Relaxed structures from a DFT study of Ga on Ti's site at the top of the slip by 1/2[1-10] on (110) in TiN (Fm-3m)

They can include metastable forms and reference structures, such as a clean host or a free molecule. Learned potentials proposed many of the starting structures, and made any amorphous part.

A guest at one site (GaN60Ti59), relaxed in r2SCAN with the slip held:
120
Lattice="5.9855 -4.2324 0 5.9855 4.2324 0 0 -2.1162 22.8036" pbc="T T T"
Ti 4.489 -2.116 0.799
Ti 7.482 -2.117 0.795
N 1.496 0.001 0.798
N 4.489 0 0.797
N 7.482 0 0.797
N 10.474 0 0.797
Ti 4.489 2.116 0.799
Ti 7.482 2.117 0.797
Ti 5.984 -4.232 2.303
N 2.993 -2.117 2.295
N 5.986 -2.115 2.295
N 8.978 -2.115 2.295
Ti 2.994 0 2.303
Ti 5.987 0 2.303
Ti 8.976 0 2.303
N 5.985 2.116 2.295
Ti 4.487 -2.116 3.783
Ti 7.482 -2.116 3.779
N 1.496 0 3.79
N 4.488 0 3.79
N 7.482 0 3.791
N 10.476 0 3.79
Ti 4.491 2.116 3.783
Ti 7.482 2.116 3.778
Ti 5.989 -4.232 5.287
N 2.993 -2.117 5.289
N 5.986 -2.116 5.289
N 8.978 -2.116 5.289
Ti 2.989 0 5.287
Ti 5.983 0 5.278
Ti 8.98 0 5.278
N 5.985 2.116 5.289
Ti 4.489 -2.116 6.801
Ti 7.482 -2.12 6.794
N 1.496 0 6.783
N 4.489 0 6.779
N 7.482 0 6.778
N 10.475 0 6.779
Ti 4.489 2.117 6.801
Ti 7.482 2.12 6.793
Ti 5.986 -4.232 8.291
N 2.991 -2.117 8.303
N 5.988 -2.116 8.302
N 8.976 -2.116 8.302
Ti 2.992 0 8.291
Ti 5.979 0 8.285
Ti 8.985 0 8.285
N 5.987 2.115 8.303
Ti 4.49 -2.116 9.704
Ti 7.482 -2.072 9.691
N 1.496 -0.001 9.744
N 4.47 -0.001 9.726
N 7.482 0 9.722
N 10.494 -0.001 9.726
Ti 4.488 2.116 9.704
Ti 7.482 2.073 9.69
Ti 4.477 -4.233 11.719
Ga 7.482 -4.233 11.67
N 1.496 -2.128 11.702
N 4.488 -2.116 11.694
N 7.482 -2.104 11.701
N 10.475 -2.116 11.694
Ti 4.501 0 11.719
Ti 7.482 0 11.704
N 6.007 -4.232 13.044
N 2.971 0 13.044
Ti 2.997 -2.156 13.121
Ti 5.982 -2.077 13.121
Ti 8.981 -2.077 13.121
N 5.993 0 13.106
N 8.971 0 13.106
Ti 5.981 2.076 13.121
Ti 4.465 -4.232 14.635
Ti 7.482 -4.232 14.637
N 1.496 -2.115 14.628
N 4.489 -2.116 14.624
N 7.482 -2.118 14.627
N 10.475 -2.116 14.624
Ti 4.513 0 14.635
Ti 7.482 0 14.602
N 5.988 -4.233 16.113
Ti 2.999 -2.103 16.119
Ti 5.98 -2.129 16.117
Ti 8.984 -2.129 16.117
N 2.99 0 16.113
N 5.989 0 16.122
N 8.975 0 16.122
Ti 5.98 2.129 16.119
Ti 4.499 -4.232 17.617
Ti 7.482 -4.233 17.618
N 1.496 -2.115 17.614
N 4.489 -2.116 17.617
N 7.482 -2.117 17.613
N 10.474 -2.116 17.617
Ti 4.479 0 17.617
Ti 7.482 0 17.623
N 5.986 -4.232 19.112
Ti 2.992 -2.119 19.108
Ti 5.985 -2.113 19.107
Ti 8.979 -2.113 19.107
N 2.992 0 19.112
N 5.985 0 19.109
N 8.978 0 19.109
Ti 5.986 2.114 19.108
Ti 4.486 -4.232 20.609
Ti 7.482 -4.231 20.608
N 1.496 -2.117 20.608
N 4.49 -2.116 20.608
N 7.482 -2.115 20.609
N 10.474 -2.116 20.608
Ti 4.492 0 20.609
Ti 7.482 -0.001 20.612
N 5.985 -4.233 22.103
Ti 2.991 -2.117 22.101
Ti 5.985 -2.115 22.103
Ti 8.979 -2.115 22.103
N 2.993 0 22.103
N 5.985 0 22.105
N 8.979 0 22.105
Ti 5.987 2.115 22.101

A guest at one site (GaN60Ti59), relaxed in r2SCAN with the slip held:
120
Lattice="5.9855 -4.2324 0 5.9855 4.2324 0 0 -2.1162 22.8036" pbc="T T T"
Ti 4.488 -2.117 0.795
Ti 7.483 -2.117 0.795
N 1.497 0 0.797
N 4.49 0 0.796
N 7.481 0 0.796
N 10.474 0 0.797
Ti 4.489 2.117 0.796
Ti 7.482 2.117 0.796
Ti 5.985 -4.232 2.303
N 2.993 -2.116 2.294
N 5.985 -2.116 2.295
N 8.978 -2.116 2.294
Ti 2.993 0 2.301
Ti 5.985 0 2.303
Ti 8.978 0 2.301
N 5.985 2.116 2.294
Ti 4.486 -2.116 3.781
Ti 7.485 -2.116 3.781
N 1.495 0 3.788
N 4.49 0 3.788
N 7.481 0 3.788
N 10.476 0 3.788
Ti 4.488 2.116 3.779
Ti 7.483 2.116 3.779
Ti 5.985 -4.232 5.282
N 2.992 -2.116 5.287
N 5.985 -2.116 5.285
N 8.979 -2.116 5.287
Ti 2.992 0 5.271
Ti 5.985 -0.001 5.281
Ti 8.979 0 5.271
N 5.985 2.116 5.285
Ti 4.491 -2.116 6.794
Ti 7.48 -2.116 6.794
N 1.495 -0.001 6.776
N 4.49 0.001 6.776
N 7.481 0.001 6.776
N 10.476 -0.001 6.776
Ti 4.49 2.116 6.79
Ti 7.481 2.116 6.79
Ti 5.985 -4.23 8.299
N 2.995 -2.116 8.305
N 5.985 -2.116 8.29
N 8.976 -2.116 8.305
Ti 2.992 0 8.279
Ti 5.985 -0.002 8.299
Ti 8.979 0 8.279
N 5.985 2.116 8.292
Ti 4.499 -2.116 9.699
Ti 7.472 -2.116 9.699
N 1.502 0.003 9.715
N 4.485 -0.003 9.715
N 7.486 -0.003 9.715
N 10.469 0.003 9.715
Ti 4.494 2.116 9.693
Ti 7.477 2.116 9.693
N 1.488 -2.116 11.694
N 4.506 -2.116 11.707
N 7.465 -2.116 11.707
N 10.483 -2.116 11.694
Ti 1.515 -0.023 11.701
Ti 4.471 0.023 11.702
Ti 7.5 0.023 11.702
Ti 10.456 -0.023 11.701
N 5.985 -4.216 13.105
Ti 2.992 -2.117 13.111
Ga 5.985 -2.116 13.059
Ti 8.979 -2.117 13.111
N 2.993 0 13.115
N 5.985 -0.016 13.106
N 8.978 0 13.115
Ti 5.985 2.116 13.127
Ti 4.474 -4.251 14.622
Ti 7.497 -4.251 14.622
N 1.499 -2.116 14.625
N 4.513 -2.116 14.616
N 7.458 -2.116 14.616
N 10.472 -2.116 14.625
Ti 4.474 0.018 14.623
Ti 7.497 0.018 14.623
N 5.985 -4.235 16.12
Ti 2.967 -2.116 16.138
Ti 5.985 -2.116 16.142
Ti 9.004 -2.116 16.138
N 2.992 0 16.125
N 5.985 0.003 16.12
N 8.978 0 16.125
Ti 5.985 2.117 16.129
Ti 4.487 -4.222 17.624
Ti 7.484 -4.222 17.624
N 1.496 -2.116 17.622
N 4.489 -2.116 17.613
N 7.482 -2.116 17.613
N 10.475 -2.116 17.622
Ti 4.488 -0.011 17.624
Ti 7.483 -0.011 17.624
N 5.985 -4.231 19.111
Ti 3 -2.116 19.102
Ti 5.985 -2.116 19.113
Ti 8.971 -2.116 19.102
N 2.993 0 19.115
N 5.985 -0.002 19.112
N 8.978 0 19.115
Ti 5.985 2.116 19.097
Ti 4.49 -4.235 20.612
Ti 7.481 -4.235 20.612
N 1.496 -2.116 20.609
N 4.488 -2.116 20.611
N 7.483 -2.116 20.611
N 10.474 -2.116 20.609
Ti 4.49 0.003 20.612
Ti 7.481 0.003 20.612
N 5.985 -4.233 22.106
Ti 2.992 -2.116 22.106
Ti 5.985 -2.116 22.103
Ti 8.979 -2.116 22.106
N 2.993 0 22.105
N 5.985 0 22.105
N 8.978 0 22.105
Ti 5.985 2.116 22.107

A guest at one site (GaN60Ti59), relaxed in r2SCAN with the slip held:
120
Lattice="5.9855 -4.2324 0 5.9855 4.2324 0 0 -2.1162 22.8036" pbc="T T T"
Ti 4.489 -2.116 0.797
Ti 7.482 -2.117 0.794
N 1.496 -0.001 0.797
N 4.489 0 0.796
N 7.482 0.001 0.797
N 10.475 0 0.796
Ti 4.49 2.116 0.797
Ti 7.482 2.117 0.8
Ti 5.986 -4.233 2.3
N 2.993 -2.116 2.293
N 5.986 -2.116 2.293
N 8.978 -2.116 2.293
Ti 2.992 0 2.3
Ti 5.986 0 2.301
Ti 8.978 0 2.301
N 5.985 2.116 2.293
Ti 4.488 -2.116 3.78
Ti 7.482 -2.116 3.779
N 1.496 0 3.788
N 4.489 0 3.787
N 7.482 0 3.788
N 10.475 0 3.787
Ti 4.491 2.116 3.78
Ti 7.482 2.116 3.778
Ti 5.985 -4.232 5.277
N 2.993 -2.116 5.285
N 5.986 -2.116 5.285
N 8.978 -2.116 5.285
Ti 2.994 0 5.277
Ti 5.985 0 5.276
Ti 8.978 0 5.276
N 5.986 2.116 5.285
Ti 4.49 -2.116 6.787
Ti 7.482 -2.117 6.79
N 1.496 0 6.776
N 4.488 0 6.775
N 7.482 0 6.775
N 10.475 0 6.775
Ti 4.489 2.116 6.787
Ti 7.482 2.117 6.789
Ti 5.988 -4.232 8.289
N 2.992 -2.116 8.297
N 5.987 -2.116 8.298
N 8.977 -2.116 8.298
Ti 2.991 0 8.289
Ti 5.986 0 8.286
Ti 8.978 0 8.286
N 5.987 2.116 8.297
Ti 4.489 -2.116 9.692
Ti 7.482 -2.114 9.699
N 1.496 -0.001 9.719
N 4.494 0 9.708
N 7.482 0 9.708
N 10.47 0 9.708
Ti 4.489 2.116 9.692
Ti 7.482 2.115 9.7
Ti 4.487 -4.233 11.687
Ti 7.482 -4.233 11.71
N 1.496 -2.11 11.693
N 4.489 -2.116 11.685
N 7.482 -2.122 11.694
N 10.474 -2.116 11.685
Ti 4.491 -0.001 11.687
Ti 7.482 0 11.715
N 6.004 -4.232 13.133
Ti 3.003 -2.144 13.107
Ti 5.974 -2.088 13.107
Ti 8.99 -2.088 13.107
N 2.974 0 13.133
N 5.993 0 13.108
N 8.971 0 13.108
Ti 5.975 2.088 13.107
Ti 4.469 -4.233 14.593
N 7.482 -2.157 14.627
N 1.496 -2.075 14.627
N 4.489 -2.116 14.627
N 10.475 -2.116 14.627
Ti 4.509 0 14.593
Ti 7.482 -0.001 14.619
Ga 7.482 -4.232 14.67
N 6 -4.233 16.113
Ti 3.006 -2.145 16.138
Ti 5.972 -2.088 16.138
Ti 8.992 -2.088 16.138
N 2.978 0 16.113
N 5.992 0 16.116
N 8.972 0 16.116
Ti 5.972 2.088 16.138
Ti 4.469 -4.233 17.624
N 1.496 -2.115 17.619
N 4.489 -2.116 17.621
N 7.482 -2.117 17.619
N 10.475 -2.116 17.621
Ti 4.509 0 17.624
Ti 7.482 0 17.632
Ti 7.482 -4.232 17.656
N 5.984 -4.232 19.113
Ti 2.996 -2.11 19.103
Ti 5.983 -2.122 19.103
Ti 8.981 -2.122 19.103
N 2.995 0 19.113
N 5.985 0 19.117
N 8.979 0 19.117
Ti 5.982 2.122 19.103
Ti 4.496 -4.232 20.606
Ti 7.482 -4.233 20.619
N 1.496 -2.115 20.609
N 4.489 -2.116 20.612
N 7.482 -2.117 20.609
N 10.475 -2.116 20.612
Ti 4.483 0 20.606
Ti 7.482 0 20.611
N 5.983 -4.232 22.107
Ti 2.992 -2.117 22.108
Ti 5.987 -2.116 22.107
Ti 8.977 -2.116 22.107
N 2.995 0 22.107
N 5.985 0 22.106
N 8.978 0 22.106
Ti 5.987 2.116 22.108

A guest at one site (GaN60Ti59), relaxed in r2SCAN with the slip held:
120
Lattice="5.9855 -4.2324 0 5.9855 4.2324 0 0 -2.1162 22.8036" pbc="T T T"
Ti 4.471 -2.116 0.806
Ti 7.482 -2.116 0.824
N 1.496 0.001 0.797
N 4.489 0 0.8
N 7.482 -0.001 0.797
N 10.475 0 0.8
Ti 4.507 2.116 0.806
Ti 7.482 2.116 0.787
Ti 5.981 -4.226 2.298
N 2.99 -2.116 2.297
N 5.984 -2.116 2.291
N 8.979 -2.116 2.291
Ti 2.997 0.006 2.298
Ti 5.981 -0.006 2.299
Ti 8.982 -0.006 2.299
N 5.988 2.116 2.297
Ti 4.499 -2.116 3.777
Ti 7.482 -2.117 3.782
N 1.496 0.001 3.787
N 4.489 0 3.791
N 7.482 -0.002 3.787
N 10.475 0 3.791
Ti 4.479 2.116 3.777
Ti 7.482 2.117 3.781
Ti 5.985 -4.234 5.28
N 2.993 -2.116 5.286
N 5.985 -2.116 5.288
N 8.979 -2.116 5.288
Ti 2.993 -0.002 5.28
Ti 5.986 0.002 5.28
Ti 8.977 0.002 5.28
N 5.985 2.116 5.286
Ti 4.488 -2.116 6.791
Ti 7.482 -2.117 6.789
N 1.496 -0.001 6.777
N 4.489 0 6.777
N 7.482 0.001 6.776
N 10.475 0 6.777
Ti 4.49 2.116 6.791
Ti 7.482 2.117 6.795
Ti 5.985 -4.233 8.288
N 2.993 -2.116 8.3
N 5.985 -2.116 8.3
N 8.979 -2.116 8.3
Ti 2.993 0 8.288
Ti 5.986 0 8.287
Ti 8.978 0 8.287
N 5.985 2.116 8.3
Ti 4.489 -2.116 9.699
Ti 7.482 -2.116 9.697
N 1.496 0 9.714
N 4.489 0 9.714
N 7.482 0 9.714
N 10.475 0 9.714
Ti 4.489 2.116 9.699
Ti 7.482 2.116 9.698
Ti 4.486 -4.232 11.71
Ti 7.482 -4.232 11.71
N 1.496 -2.117 11.692
N 4.489 -2.116 11.693
N 7.482 -2.115 11.692
N 10.474 -2.116 11.693
Ti 4.492 0 11.71
Ti 7.482 -0.001 11.707
N 5.985 -4.232 13.103
Ti 2.992 -2.117 13.115
Ti 5.985 -2.115 13.115
Ti 8.978 -2.115 13.115
N 2.993 0 13.103
N 5.986 0 13.108
N 8.978 0 13.108
Ti 5.986 2.115 13.115
Ti 4.494 -4.233 14.617
Ti 7.482 -4.232 14.609
N 1.496 -2.115 14.63
N 4.489 -2.116 14.627
N 7.482 -2.117 14.63
N 10.475 -2.116 14.627
Ti 4.484 0 14.617
Ti 7.482 -0.001 14.615
N 5.985 -4.233 16.122
Ti 2.997 -2.109 16.132
Ti 5.981 -2.123 16.132
Ti 8.983 -2.123 16.132
N 2.993 0 16.122
N 5.988 0 16.116
N 8.976 0 16.116
Ti 5.981 2.124 16.132
Ti 4.465 -4.232 17.616
Ti 7.482 -4.233 17.601
N 1.496 -2.117 17.617
N 4.489 -2.116 17.614
N 7.482 -2.115 17.618
N 10.475 -2.116 17.614
Ti 4.514 0 17.616
Ti 7.482 0 17.635
N 6.003 -4.233 19.126
Ti 3.007 -2.135 19.095
Ti 5.971 -2.098 19.095
Ti 8.993 -2.098 19.095
N 2.976 0 19.126
N 5.986 0 19.115
N 8.977 0 19.115
Ti 5.971 2.098 19.095
Ti 4.464 -4.232 20.611
Ga 7.482 -4.232 20.614
N 7.482 -2.15 20.609
N 1.496 -2.082 20.61
N 4.489 -2.116 20.61
N 10.475 -2.116 20.61
Ti 4.514 0 20.611
Ti 7.482 0 20.605
N 6.002 -4.232 22.088
Ti 3.006 -2.146 22.113
Ti 5.972 -2.087 22.113
Ti 8.992 -2.087 22.113
N 2.976 0 22.088
N 5.989 0 22.102
N 8.975 0 22.102
Ti 5.972 2.087 22.113

A guest at one site (GaN60Ti59), relaxed in r2SCAN with the slip held:
120
Lattice="5.9855 -4.2324 0 5.9855 4.2324 0 0 -2.1162 22.8036" pbc="T T T"
Ti 4.474 -2.141 0.805
Ti 7.497 -2.141 0.805
N 1.494 0 0.793
N 4.507 0 0.781
N 7.463 0 0.781
N 10.477 0 0.793
Ti 4.474 2.141 0.806
Ti 7.497 2.141 0.806
Ti 5.985 -4.232 2.291
N 2.993 -2.116 2.298
N 5.985 -2.117 2.293
N 8.978 -2.116 2.298
Ti 2.972 0 2.31
Ti 5.985 0 2.329
Ti 8.999 0 2.31
N 5.985 2.117 2.294
Ti 4.485 -2.109 3.777
Ti 7.486 -2.109 3.777
N 1.494 0 3.792
N 4.488 0 3.785
N 7.483 0 3.785
N 10.477 0 3.792
Ti 4.485 2.109 3.776
Ti 7.486 2.109 3.776
Ti 5.985 -4.232 5.274
N 2.993 -2.116 5.288
N 5.985 -2.115 5.284
N 8.978 -2.116 5.288
Ti 3.005 0 5.274
Ti 5.985 -0.001 5.282
Ti 8.966 0 5.274
N 5.985 2.115 5.284
Ti 4.49 -2.121 6.794
Ti 7.481 -2.121 6.794
N 1.496 0 6.776
N 4.488 0 6.778
N 7.483 0 6.778
N 10.475 0 6.776
Ti 4.49 2.121 6.793
Ti 7.481 2.121 6.793
Ti 5.985 -4.232 8.293
N 2.993 -2.116 8.3
N 5.985 -2.117 8.298
N 8.978 -2.116 8.3
Ti 2.993 0 8.289
Ti 5.985 0 8.284
Ti 8.978 0 8.289
N 5.985 2.117 8.298
Ti 4.491 -2.116 9.697
Ti 7.48 -2.116 9.697
N 1.498 0 9.713
N 4.49 0 9.713
N 7.481 0 9.713
N 10.473 0 9.713
Ti 4.49 2.116 9.697
Ti 7.481 2.116 9.697
Ti 4.49 -4.232 11.709
Ti 7.481 -4.232 11.709
N 1.498 -2.116 11.693
N 4.49 -2.116 11.693
N 7.481 -2.116 11.693
N 10.473 -2.116 11.693
Ti 4.491 -0.001 11.709
Ti 7.48 -0.001 11.709
N 5.985 -4.233 13.108
Ti 2.993 -2.116 13.117
Ti 5.985 -2.117 13.122
Ti 8.978 -2.116 13.117
N 2.993 0 13.106
N 5.985 0.001 13.108
N 8.978 0 13.106
Ti 5.985 2.116 13.113
Ti 4.49 -4.238 14.612
Ti 7.481 -4.238 14.612
N 1.496 -2.116 14.63
N 4.488 -2.116 14.628
N 7.483 -2.116 14.628
N 10.475 -2.116 14.63
Ti 4.49 0.005 14.612
Ti 7.481 0.005 14.612
N 5.985 -4.231 16.122
Ti 3.005 -2.116 16.132
Ti 5.985 -2.115 16.124
Ti 8.966 -2.116 16.132
N 2.993 0 16.118
N 5.985 -0.001 16.122
N 8.978 0 16.118
Ti 5.985 2.116 16.132
Ti 4.485 -4.225 17.63
Ti 7.486 -4.225 17.63
N 1.494 -2.116 17.613
N 4.488 -2.116 17.621
N 7.483 -2.116 17.621
N 10.477 -2.116 17.613
Ti 4.485 -0.007 17.629
Ti 7.486 -0.007 17.629
N 5.985 -4.233 19.112
Ti 2.972 -2.116 19.096
Ti 5.985 -2.116 19.077
Ti 8.999 -2.116 19.096
N 2.993 0 19.108
N 5.985 0 19.113
N 8.978 0 19.108
Ti 5.985 2.116 19.115
Ti 4.474 -4.257 20.6
Ti 7.497 -4.257 20.6
N 1.494 -2.116 20.613
N 4.507 -2.116 20.625
N 7.463 -2.116 20.625
N 10.477 -2.116 20.613
Ti 4.474 0.025 20.601
Ti 7.497 0.025 20.601
N 5.985 -4.202 22.104
Ti 2.973 -2.116 22.105
Ga 5.985 -2.116 22.105
Ti 8.998 -2.116 22.105
N 2.993 0 22.105
N 5.985 -0.03 22.105
N 8.978 0 22.105
Ti 5.985 2.116 22.105
